Relaxed structures: La(111) on C-ended Ti3AlC(001) (antiperovskite structure)

The metal film is strained to fit the substrate, and the learned potential PET-MAD placed it. DFT then relaxed the substrate's upper half and the film's two nearest planes, with the rest of the film rigid.

The strained film alone (48 La atoms), relaxed in r2SCAN+rVV10:
48
Lattice="4.1604 8.3208 0 -12.4811 8.3208 0 0 0 29.0181" pbc="T T F"
La 0.748 9.162 14.404
La 0.052 2.226 14.542
La -6.229 6.344 14.531
La -2.685 7.712 14.533
La -2.412 11.311 14.465
La -8.966 11.904 14.499
La -5.523 13.333 14.458
La -8.677 15.52 14.536
La -3.111 4.291 14.585
La 0.424 5.729 14.624
La -9.318 8.468 14.615
La -5.824 9.858 14.607
La -1.322 9.447 17.347
La -7.574 13.586 17.311
La -1.926 2.434 17.414
La 1.441 3.869 17.391
La -1.674 5.964 17.432
La 1.828 7.348 17.429
La -4.761 8.009 17.402
La -4.449 11.527 17.431
La -5.108 4.557 17.48
La -8.188 6.604 17.456
La -11.318 8.7 17.469
La -7.935 10.144 17.48
La -0.574 4.058 20.483
La -3.694 6.138 20.483
La -0.227 7.525 20.483
La -6.814 8.219 20.483
La 3.24 8.912 20.483
La -3.347 9.605 20.483
La -9.935 10.299 20.483
La 0.12 10.992 20.483
La -6.468 11.686 20.483
La -3.001 13.072 20.483
La -9.588 13.766 20.483
La -6.121 15.153 20.483
La 0.351 2.209 23.502
La -2.77 4.289 23.502
La 0.697 5.676 23.502
La -5.89 6.37 23.502
La -2.423 7.756 23.502
La -9.01 8.45 23.502
La 1.044 9.143 23.502
La -5.543 9.837 23.502
La -2.076 11.223 23.502
La -8.663 11.917 23.502
La -5.197 13.303 23.502
La -8.317 15.384 23.502

The substrate's slab alone (16 Al, 16 C and 48 Ti atoms), relaxed in r2SCAN+rVV10:
80
Lattice="4.1604 8.3208 0 -12.4811 8.3208 0 0 0 29.0181" pbc="T T F"
Ti -2.081 2.08 5.5
Ti -6.241 6.24 5.5
Ti -2.081 6.24 5.5
Ti 2.08 6.24 5.5
Ti -10.401 10.401 5.5
Ti -6.241 10.401 5.5
Ti -2.081 10.401 5.5
Ti -6.241 14.561 5.5
Al 0 0 5.611
Al -4.16 4.16 5.611
Al 0 4.16 5.611
Al -8.321 8.321 5.611
Al -4.16 8.321 5.611
Al 0 8.321 5.611
Al -8.321 12.481 5.611
Al -4.161 12.481 5.611
C -2.08 2.08 7.549
Ti 0 2.08 7.549
Ti -6.241 4.16 7.549
Ti -2.08 4.16 7.549
Ti 2.08 4.16 7.549
Ti -8.321 6.24 7.549
C -6.241 6.24 7.549
Ti -4.16 6.24 7.549
C -2.08 6.24 7.549
Ti 0 6.24 7.549
C 2.08 6.24 7.549
Ti -10.401 8.321 7.549
Ti -6.241 8.321 7.549
Ti -2.08 8.321 7.549
Ti 2.08 8.321 7.549
C -10.401 10.401 7.549
Ti -8.321 10.401 7.549
C -6.241 10.401 7.549
Ti -4.16 10.401 7.549
C -2.08 10.401 7.549
Ti 0 10.401 7.549
Ti -6.241 12.481 7.549
Ti -8.321 14.561 7.549
C -6.241 14.561 7.549
Al -0.001 0 9.636
Ti -2.081 2.08 9.615
Al -4.161 4.16 9.636
Al -0.001 4.16 9.636
Ti -6.241 6.24 9.615
Ti -2.081 6.24 9.615
Ti 2.08 6.24 9.615
Al -8.321 8.32 9.636
Al -4.161 8.32 9.636
Al -0.001 8.32 9.636
Ti -10.401 10.401 9.615
Ti -6.241 10.401 9.615
Ti -2.081 10.401 9.615
Al -8.321 12.481 9.636
Al -4.161 12.481 9.636
Ti -6.241 14.561 9.615
Ti -0.001 2.08 11.553
Ti -6.241 4.16 11.551
Ti -2.081 4.16 11.551
Ti 2.079 4.16 11.551
Ti -8.322 6.24 11.553
Ti -4.161 6.24 11.553
Ti -0.001 6.24 11.553
Ti -10.402 8.32 11.551
Ti -6.241 8.32 11.551
Ti -2.081 8.32 11.551
Ti 2.079 8.32 11.551
Ti -8.322 10.401 11.553
Ti -4.161 10.401 11.553
Ti -0.001 10.401 11.553
Ti -6.241 12.481 11.551
Ti -8.322 14.561 11.553
C -2.081 2.08 11.861
C -6.241 6.24 11.861
C -2.081 6.24 11.861
C 2.079 6.24 11.861
C -10.402 10.401 11.861
C -6.241 10.401 11.861
C -2.081 10.401 11.861
C -6.241 14.561 11.861

The strained film alone (48 La atoms), relaxed in r2SCAN+rVV10:
48
Lattice="4.1604 8.3208 0 -12.4811 8.3208 0 0 0 29.0181" pbc="T T F"
La -0.566 2.23 14.287
La -3.686 4.31 14.287
La -0.219 5.697 14.287
La -6.806 6.39 14.287
La 3.248 7.084 14.287
La -3.339 7.777 14.287
La -9.927 8.471 14.287
La 0.128 9.164 14.287
La -6.46 9.857 14.287
La -2.993 11.244 14.287
La -9.58 11.938 14.287
La -6.113 13.324 14.287
La -2.668 2.497 17.185
La 0.799 3.884 17.185
La -5.788 4.577 17.185
La -2.321 5.964 17.185
La -8.908 6.657 17.185
La 1.146 7.351 17.185
La -5.441 8.044 17.185
La -12.029 8.737 17.185
La -1.974 9.431 17.185
La -8.562 10.124 17.185
La -5.095 11.511 17.185
La -8.215 13.591 17.185
La -1.064 4.078 20.206
La 2.403 5.465 20.206
La -4.184 6.158 20.206
La -0.717 7.545 20.206
La -7.304 8.238 20.206
La 2.75 8.932 20.206
La -3.838 9.625 20.206
La -10.425 10.318 20.206
La -0.371 11.012 20.206
La -6.958 11.705 20.206
La -3.491 13.092 20.206
La -6.611 15.172 20.206
La -0.139 2.229 23.226
La -3.26 4.309 23.226
La 0.207 5.696 23.226
La -6.38 6.389 23.226
La -2.913 7.776 23.226
La -9.5 8.469 23.226
La 0.554 9.163 23.226
La -6.033 9.856 23.226
La -2.566 11.243 23.226
La -9.154 11.936 23.226
La -5.687 13.323 23.226
La -8.807 15.403 23.226
